Relaxed structures from a DFT study of H2O adsorbed on hydroxylated monoclinic HfO2(001), with 7.6 bridging OH per nm²

They can include metastable forms and reference structures, such as a clean host or a free molecule. Learned potentials proposed many of the starting structures, and made any amorphous part.

A slab (H18Hf32O73), relaxed in r2SCAN+rVV10 with the first 36 atoms held:
123
Lattice="10.179 0 0 0 10.3684 0 0 0 28" pbc="T T F"
H 3.292 1.962 5
H 8.381 1.962 5.001
H 3.289 7.146 5
H 8.379 7.145 5
O 3.831 1.323 5.473
O 8.92 1.323 5.473
O 3.829 6.508 5.472
O 8.919 6.507 5.472
H 0.565 0.193 5.641
H 5.654 0.192 5.641
H 0.564 5.377 5.64
H 5.653 5.374 5.643
O 4.339 3.885 5.775
O 9.429 3.885 5.775
O 4.34 9.069 5.774
O 9.429 9.069 5.774
O 1.188 0.791 6.1
O 6.277 0.791 6.099
O 1.187 5.975 6.099
O 6.276 5.973 6.1
Hf 2.993 4.966 6.691
Hf 8.083 4.966 6.691
Hf 2.994 10.15 6.691
Hf 8.083 10.15 6.691
Hf 5.069 2.405 6.925
Hf 10.159 2.406 6.925
Hf 5.069 7.59 6.924
Hf 10.158 7.59 6.924
O 1.733 3.438 7.218
O 6.823 3.437 7.218
O 1.733 8.621 7.218
O 6.823 8.621 7.218
O 3.591 1.225 8.029
O 8.681 1.225 8.029
O 3.591 6.409 8.028
O 8.681 6.409 8.028
O 4.031 3.886 8.317
O 9.126 3.888 8.314
O 4.033 9.07 8.309
O 9.124 9.071 8.309
O 0.815 1.644 8.834
O 5.905 1.644 8.83
O 0.816 6.826 8.838
O 5.903 6.828 8.834
Hf 2.459 2.776 9.208
Hf 7.553 2.771 9.2
Hf 2.463 7.957 9.202
Hf 7.554 7.953 9.199
Hf 4.696 0.219 9.651
Hf 9.788 0.217 9.651
Hf 4.7 5.402 9.655
Hf 9.797 5.399 9.663
O 6.393 4.264 9.938
O 1.294 9.44 9.947
O 6.386 9.444 9.935
O 1.301 4.258 9.963
O 3.125 1.33 10.6
O 8.222 1.327 10.59
O 3.128 6.512 10.604
O 8.222 6.508 10.603
O 3.624 3.845 10.893
O 8.717 3.838 10.88
O 3.618 9.026 10.869
O 8.708 9.019 10.868
O 0.362 0.906 11.529
O 5.449 0.907 11.517
O 0.364 6.083 11.55
O 5.455 6.086 11.526
Hf 7.139 4.939 11.816
Hf 2.073 4.955 11.849
Hf 2.053 10.132 11.818
Hf 7.143 10.138 11.8
Hf 4.279 2.396 12.276
Hf 9.399 2.407 12.27
Hf 4.279 7.576 12.267
Hf 9.364 7.576 12.27
O 0.886 3.504 12.635
O 5.972 3.47 12.589
O 0.837 8.696 12.627
O 5.938 8.707 12.614
O 2.701 1.285 13.176
O 7.829 1.274 13.153
O 2.708 6.478 13.192
O 7.774 6.462 13.184
O 8.271 3.95 13.443
O 3.156 9.132 13.423
O 8.251 9.134 13.421
O 3.199 3.966 13.494
O 5.025 1.694 14.227
O 4.998 6.947 14.223
O 10.102 1.762 14.275
O 10.027 6.961 14.285
Hf 6.782 2.705 14.496
Hf 1.647 7.937 14.534
Hf 6.755 7.964 14.509
Hf 1.685 2.786 14.562
Hf 3.74 0.198 14.781
Hf 8.86 0.203 14.774
Hf 8.784 5.403 14.808
Hf 3.751 5.45 14.892
O 5.55 4.261 15.245
O 0.437 4.412 15.324
O 5.572 9.572 15.342
O 0.496 9.593 15.355
O 2.42 1.298 15.724
O 7.505 1.261 15.706
H 1.064 5.082 15.69
O 2.238 6.43 15.7
H 6.144 4.744 15.839
O 7.388 6.47 15.751
H 1.122 10.207 15.792
H 6.2 10.192 15.77
O 7.964 3.838 16.006
O 2.944 8.98 15.97
O 8.028 9.01 15.969
O 2.894 3.866 16.065
H 3.449 3.173 16.436
H 3.515 8.344 16.412
H 8.575 8.361 16.417
H 8.518 3.193 16.454
H 5.803 6.414 16.73
O 4.821 6.36 16.837
H 4.629 5.984 17.702

A slab (H18Hf32O73), relaxed in r2SCAN+rVV10 with the first 36 atoms held:
123
Lattice="10.179 0 0 0 10.3684 0 0 0 28" pbc="T T F"
H 3.292 1.962 5
H 8.381 1.962 5.001
H 3.289 7.146 5
H 8.379 7.145 5
O 3.831 1.323 5.473
O 8.92 1.323 5.473
O 3.829 6.508 5.472
O 8.919 6.507 5.472
H 0.565 0.193 5.641
H 5.654 0.192 5.641
H 0.564 5.377 5.64
H 5.653 5.374 5.643
O 4.339 3.885 5.775
O 9.429 3.885 5.775
O 4.34 9.069 5.774
O 9.429 9.069 5.774
O 1.188 0.791 6.1
O 6.277 0.791 6.099
O 1.187 5.975 6.099
O 6.276 5.973 6.1
Hf 2.993 4.966 6.691
Hf 8.083 4.966 6.691
Hf 2.994 10.15 6.691
Hf 8.083 10.15 6.691
Hf 5.069 2.405 6.925
Hf 10.159 2.406 6.925
Hf 5.069 7.59 6.924
Hf 10.158 7.59 6.924
O 1.733 3.438 7.218
O 6.823 3.437 7.218
O 1.733 8.621 7.218
O 6.823 8.621 7.218
O 3.591 1.225 8.029
O 8.681 1.225 8.029
O 3.591 6.409 8.028
O 8.681 6.409 8.028
O 4.035 3.887 8.309
O 9.123 3.886 8.309
O 4.037 9.072 8.313
O 9.121 9.071 8.316
O 0.814 1.644 8.834
O 5.905 1.641 8.838
O 0.815 6.829 8.831
O 5.904 6.828 8.834
Hf 2.465 2.769 9.2
Hf 7.553 2.773 9.203
Hf 2.463 7.955 9.2
Hf 7.548 7.959 9.207
Hf 4.707 0.215 9.663
Hf 9.789 0.218 9.655
Hf 4.698 5.401 9.651
Hf 9.786 5.404 9.651
O 1.297 4.26 9.935
O 6.383 4.255 9.947
O 1.303 9.449 9.937
O 6.391 9.443 9.962
O 3.132 1.324 10.604
O 8.217 1.328 10.604
O 3.132 6.511 10.589
O 8.214 6.514 10.6
O 3.618 3.835 10.869
O 8.707 3.841 10.869
O 3.628 9.022 10.879
O 8.713 9.029 10.892
O 0.365 0.901 11.526
O 5.454 0.899 11.549
O 0.359 6.09 11.518
O 5.452 6.09 11.529
Hf 7.143 4.947 11.818
Hf 2.053 4.954 11.8
Hf 2.05 10.123 11.816
Hf 7.162 10.139 11.848
Hf 4.274 2.392 12.27
Hf 9.369 2.392 12.268
Hf 4.309 7.591 12.269
Hf 9.368 7.58 12.276
O 0.849 3.522 12.614
O 5.926 3.512 12.627
O 0.883 8.652 12.587
O 5.976 8.688 12.635
O 2.685 1.278 13.184
O 7.797 1.293 13.192
O 2.739 6.458 13.153
O 7.791 6.468 13.176
O 3.161 3.949 13.422
O 8.245 3.948 13.423
O 3.182 9.134 13.443
O 8.289 9.15 13.493
O 10.086 1.764 14.223
O 10.114 6.879 14.228
O 4.937 1.776 14.285
O 5.013 6.946 14.274
Hf 1.665 2.779 14.51
Hf 6.736 2.753 14.534
Hf 1.693 7.89 14.496
Hf 6.774 7.97 14.562
Hf 3.695 0.218 14.808
Hf 3.77 5.387 14.774
Hf 8.83 5.382 14.781
Hf 8.839 0.266 14.891
O 0.464 9.45 15.241
O 0.482 4.388 15.343
O 5.526 9.595 15.323
O 5.585 4.408 15.355
O 7.326 1.245 15.7
O 2.416 6.446 15.707
O 7.511 6.483 15.724
H 6.154 10.266 15.69
O 2.297 1.283 15.751
H 1.11 5.007 15.771
H 6.21 5.021 15.793
H 1.061 9.939 15.824
O 2.938 3.825 15.97
O 8.032 3.796 15.97
O 2.875 9.022 16.006
O 7.985 9.049 16.064
H 3.486 3.178 16.418
H 8.603 3.159 16.413
H 8.538 8.355 16.436
H 3.428 8.377 16.454
H 0.707 1.226 16.738
O 9.904 1.174 16.839
H 9.704 0.797 17.702

A slab (H18Hf32O73), relaxed in r2SCAN+rVV10 with the first 36 atoms held:
123
Lattice="10.179 0 0 0 10.3684 0 0 0 28" pbc="T T F"
H 3.292 1.962 5
H 8.381 1.962 5.001
H 3.289 7.146 5
H 8.379 7.145 5
O 3.831 1.323 5.473
O 8.92 1.323 5.473
O 3.829 6.508 5.472
O 8.919 6.507 5.472
H 0.565 0.193 5.641
H 5.654 0.192 5.641
H 0.564 5.377 5.64
H 5.653 5.374 5.643
O 4.339 3.885 5.775
O 9.429 3.885 5.775
O 4.34 9.069 5.774
O 9.429 9.069 5.774
O 1.188 0.791 6.1
O 6.277 0.791 6.099
O 1.187 5.975 6.099
O 6.276 5.973 6.1
Hf 2.993 4.966 6.691
Hf 8.083 4.966 6.691
Hf 2.994 10.15 6.691
Hf 8.083 10.15 6.691
Hf 5.069 2.405 6.925
Hf 10.159 2.406 6.925
Hf 5.069 7.59 6.924
Hf 10.158 7.59 6.924
O 1.733 3.438 7.218
O 6.823 3.437 7.218
O 1.733 8.621 7.218
O 6.823 8.621 7.218
O 3.591 1.225 8.029
O 8.681 1.225 8.029
O 3.591 6.409 8.028
O 8.681 6.409 8.028
O 4.033 3.886 8.309
O 9.124 3.887 8.309
O 4.032 9.071 8.316
O 9.126 9.072 8.314
O 0.816 1.642 8.838
O 5.904 1.644 8.834
O 0.815 6.828 8.834
O 5.904 6.829 8.83
Hf 2.464 2.773 9.203
Hf 7.554 2.768 9.199
Hf 2.458 7.96 9.207
Hf 7.552 7.955 9.2
Hf 4.7 0.218 9.655
Hf 9.797 0.215 9.663
Hf 4.696 5.404 9.651
Hf 9.788 5.401 9.651
O 1.294 4.256 9.947
O 6.386 4.26 9.934
O 6.393 9.449 9.937
O 1.302 9.443 9.962
O 3.128 1.328 10.604
O 8.222 1.324 10.604
O 3.125 6.515 10.599
O 8.222 6.511 10.589
O 3.618 3.842 10.869
O 8.708 3.835 10.868
O 3.624 9.03 10.893
O 8.717 9.022 10.88
O 0.365 0.899 11.549
O 5.455 0.902 11.525
O 0.363 6.09 11.528
O 5.449 6.091 11.517
Hf 2.053 4.948 11.818
Hf 7.143 4.954 11.8
Hf 2.073 10.14 11.849
Hf 7.14 10.124 11.816
Hf 4.279 2.392 12.268
Hf 9.364 2.392 12.27
Hf 4.279 7.58 12.276
Hf 9.399 7.591 12.27
O 0.837 3.512 12.627
O 5.938 3.523 12.613
O 0.887 8.688 12.635
O 5.972 8.654 12.589
O 2.708 1.293 13.192
O 7.775 1.278 13.183
O 2.701 6.469 13.175
O 7.829 6.458 13.152
O 3.156 3.948 13.423
O 8.251 3.949 13.421
O 8.271 9.134 13.443
O 3.199 9.15 13.494
O 4.998 1.763 14.222
O 5.026 6.878 14.226
O 10.027 1.777 14.285
O 10.103 6.946 14.274
Hf 1.647 2.753 14.534
Hf 6.755 2.78 14.509
Hf 6.782 7.89 14.495
Hf 1.685 7.971 14.562
Hf 8.784 0.219 14.808
Hf 3.74 5.383 14.78
Hf 8.86 5.388 14.774
Hf 3.751 0.266 14.892
O 5.551 9.444 15.245
O 5.571 4.387 15.343
O 0.436 9.595 15.324
O 0.496 4.408 15.354
O 2.239 1.246 15.7
O 7.507 6.447 15.706
O 2.422 6.484 15.724
H 1.064 10.266 15.691
O 7.389 1.287 15.751
H 1.121 5.021 15.794
H 6.199 5.005 15.772
H 6.145 9.921 15.842
O 2.942 3.797 15.97
O 8.027 3.828 15.97
O 7.962 9.024 16.007
O 2.894 9.051 16.066
H 3.513 3.161 16.414
H 8.574 3.179 16.418
H 3.448 8.358 16.437
H 8.513 8.379 16.457
H 5.804 1.228 16.727
O 4.822 1.177 16.835
H 4.627 0.807 17.702
